Relaxed structures: I4/mmm Sr4As2O(101) on P-62m CaAgAs(10-10)

3 cells of Sr4As2O(101) on 4 of CaAgAs(10-10), with [13-1] along [1-216]; the film is strained by +0.3% and −1.1% in the plane and +0.2% along its normal. The learned potential PET-MAD placed the film on the substrate, for up to three pairs of terminations. DFT then relaxed up to 6 Å on each side of the interface, with the rest of the substrate held and the rest of the film rigid, and the same atoms of each slab alone.

The interface (Ag48As78Ca48O15Sr60), relaxed in r2SCAN+rVV10:
249
Lattice="8.5283 7.1804 0 -8.5283 7.1804 0 0 0 60.48" pbc="T T F"
Ag -6.4 8.409 6.657
Ag -2.136 8.409 6.657
Ag 2.128 8.409 6.657
Ag 6.393 8.409 6.657
As -2.13 3.754 6.885
As 2.134 3.754 6.885
As -2.13 10.934 6.885
As 2.134 10.934 6.885
Ca -4.262 5.638 7.252
Ca 0.002 5.638 7.252
Ca 4.266 5.638 7.252
Ca 0.002 12.818 7.252
Ca -0.003 2.271 8.483
Ca -4.267 9.451 8.483
Ca -0.003 9.451 8.483
Ca 4.261 9.451 8.483
As -6.397 7.157 8.927
As -2.133 7.157 8.927
As 2.131 7.157 8.927
As 6.395 7.157 8.927
Ag -2.136 4.495 9.48
Ag 2.128 4.495 9.48
Ag -2.136 11.676 9.48
Ag 2.128 11.676 9.48
Ag -2.131 1.818 11.006
Ag 2.133 1.818 11.006
Ca -4.265 6.577 10.986
Ca -0.001 6.577 10.986
Ca 4.263 6.577 10.986
Ag -2.131 8.998 11.006
Ag 2.133 8.998 11.006
Ca -0.001 13.757 10.986
As -4.265 3.614 11.061
As -0.001 3.614 11.061
As 4.264 3.613 11.061
As 0 10.794 11.061
Ag -2.132 4.486 12.536
Ag 2.132 4.486 12.536
Ag -2.132 11.666 12.536
Ag 2.132 11.666 12.536
As -6.396 7.18 13.057
As -2.132 7.18 13.057
As 2.132 7.18 13.057
As 6.396 7.18 13.057
Ca 0 2.104 13.557
Ca -4.264 9.285 13.557
Ca 0 9.285 13.557
Ca 4.264 9.285 13.557
Ca -4.264 5.695 14.629
Ca 0 5.695 14.629
Ca 4.264 5.695 14.629
Ca 0 12.875 14.629
As -2.132 3.59 15.13
As 2.132 3.59 15.13
As -2.132 10.771 15.13
As 2.132 10.771 15.13
Ag -6.396 8.076 15.651
Ag -2.132 8.076 15.651
Ag 2.132 8.076 15.651
Ag 6.396 8.076 15.651
As 0 0 17.202
Ca 0 2.971 17.202
Ag -6.396 5.388 17.202
Ag -2.132 5.388 17.202
Ag 2.132 5.388 17.202
Ag 6.396 5.388 17.202
As -4.264 7.18 17.202
As 0 7.18 17.202
As 4.264 7.18 17.202
Ca -4.264 10.152 17.202
Ca 0 10.152 17.202
Ca 4.264 10.152 17.202
Ag -6.396 8.076 18.754
Ag -2.132 8.076 18.754
Ag 2.132 8.076 18.754
Ag 6.396 8.076 18.754
As -2.132 3.59 19.275
As 2.132 3.59 19.275
As -2.132 10.771 19.275
As 2.132 10.771 19.275
Ca -4.264 5.695 19.776
Ca 0 5.695 19.776
Ca 4.264 5.695 19.776
Ca 0 12.875 19.776
Ca 0 2.104 20.848
Ca -4.264 9.285 20.848
Ca 0 9.285 20.848
Ca 4.264 9.285 20.848
As -6.396 7.18 21.348
As -2.132 7.18 21.348
As 2.132 7.18 21.348
As 6.396 7.18 21.348
Ag -2.132 4.486 21.869
Ag 2.132 4.486 21.869
Ag -2.132 11.666 21.869
Ag 2.132 11.666 21.869
Ag -2.132 1.798 23.421
Ag 2.132 1.798 23.421
As -4.264 3.59 23.421
As 0 3.59 23.421
As 4.264 3.59 23.421
Ca -4.264 6.562 23.421
Ca 0 6.562 23.421
Ca 4.264 6.562 23.421
Ag -2.132 8.979 23.421
Ag 2.132 8.979 23.421
As 0 10.771 23.421
Ca 0 13.742 23.421
Ag -2.132 4.486 24.973
Ag 2.132 4.486 24.973
Ag -2.132 11.666 24.973
Ag 2.132 11.666 24.973
As 2.12 7.189 25.433
As -6.422 7.171 25.482
As -2.145 7.167 25.461
As 6.426 7.19 25.477
Ca 0.008 2.109 25.996
Ca -4.228 9.244 26.015
Ca -0.021 9.291 25.972
Ca 4.248 9.24 26.067
Ca 4.36 5.636 26.923
Ca -0.037 5.703 26.946
Ca -4.31 5.704 27.077
Ca -0.095 12.922 27.193
As 2.165 3.55 27.528
As -2.144 3.622 27.566
As -2.023 10.697 27.61
As 2.098 10.787 27.741
Ag 1.961 8.13 27.982
Ag -6.383 8.181 28.036
Ag -2.156 7.984 28.104
Ag 6.526 8.136 28.076
Ag 2.247 5.487 29.147
As 4.141 7.279 29.191
Ag -6.6 5.7 29.362
Ag -2.372 5.549 29.65
As 0.054 6.923 29.591
As -4.407 7.287 29.601
Ca -0.092 3.503 29.664
Ca 4.445 10.055 29.669
Ca -3.901 10.325 29.662
As 0.14 0.431 29.839
Ca -0.012 9.817 29.793
Ag 6.279 6.951 30.59
Sr 2.624 6.974 31.851
Sr -5.926 8.859 31.861
As -2.717 4.177 32.029
Sr -5.626 4.96 32.127
Sr -1.151 6.979 32.405
As -2.904 9.617 32.392
Sr -0.84 1.796 32.779
Sr -0.828 12.007 32.781
As 5.415 6.877 32.982
As 1.436 9.567 33.18
As 1.385 4.378 33.347
As -7.02 6.959 33.929
Sr 4.331 4.449 34.494
Sr 4.396 9.316 34.547
Sr -4.04 7.149 34.819
Sr -1.342 4.54 34.949
O -1.474 6.959 35.035
Sr -1.183 9.373 35.03
O -1.31 2.159 35.187
O -1.115 11.74 35.235
Sr 7.174 6.933 35.415
Sr 1.283 2.2 36.029
Sr 1.323 6.839 36.008
Sr 1.327 11.777 36.057
As -4.129 4.568 36.872
As 4.295 6.957 36.986
As -4.159 9.379 36.967
Sr -1.996 2.163 37.523
Sr -1.996 6.95 37.523
Sr -1.996 11.737 37.523
As 0.142 4.569 38.153
As 0.142 9.356 38.153
As 0.142 14.143 38.153
Sr 3.123 4.556 39.042
Sr -5.405 6.95 39.042
Sr 3.123 9.343 39.042
Sr -2.687 4.558 39.847
O -2.689 6.952 39.847
Sr 5.841 6.951 39.847
Sr -2.687 9.345 39.847
O 5.839 9.346 39.847
O -2.689 11.739 39.847
Sr 0.029 2.17 40.652
Sr 0.029 6.957 40.652
Sr 0.029 11.744 40.652
As 3.012 6.939 41.543
As -5.516 9.332 41.543
As 3.012 11.726 41.543
Sr 5.152 4.557 42.172
Sr -3.377 6.95 42.172
Sr 5.152 9.344 42.172
As -1.239 4.569 42.803
As 7.289 6.963 42.803
As -1.239 9.356 42.803
Sr 1.742 4.556 43.692
Sr -6.786 6.95 43.692
Sr 1.742 9.343 43.692
Sr -4.068 4.558 44.496
O 4.458 4.559 44.496
O -4.07 6.952 44.496
Sr 4.46 6.951 44.496
Sr -4.068 9.345 44.496
O 4.458 9.346 44.496
Sr -1.352 2.17 45.302
Sr -1.352 6.957 45.302
Sr -1.352 11.744 45.302
As 1.631 2.152 46.192
As 1.631 6.938 46.192
As 1.631 11.726 46.192
Sr 3.77 4.557 46.822
Sr -4.758 6.95 46.822
Sr 3.771 9.344 46.822
As -2.62 4.569 47.452
As 5.908 6.963 47.452
As -2.62 9.356 47.452
Sr 0.361 4.556 48.341
Sr -8.167 6.95 48.341
Sr 0.361 9.343 48.341
O 2.978 4.555 49.117
O -5.55 6.949 49.117
Sr 3.045 6.95 49.126
Sr -5.483 9.343 49.126
O 2.978 9.342 49.117
Sr 3.045 11.737 49.126
Sr -2.755 6.951 49.893
Sr 5.773 9.345 49.893
Sr -2.755 11.738 49.893
As 0.263 2.163 50.837
As 0.263 6.95 50.837
As 0.263 11.737 50.837
Sr 2.551 4.556 51.542
Sr -5.977 6.95 51.542
Sr 2.551 9.343 51.542
As -3.965 4.555 51.928
As 4.564 6.949 51.928
As -3.965 9.342 51.928
Sr -0.871 4.557 52.577
Sr 7.657 6.95 52.577
Sr -0.871 9.344 52.577
O 1.273 4.556 53.646
O -7.255 6.949 53.646
O 1.273 9.343 53.646
Sr 1.929 2.164 53.844
Sr 1.929 6.951 53.844
Sr 1.929 11.738 53.844
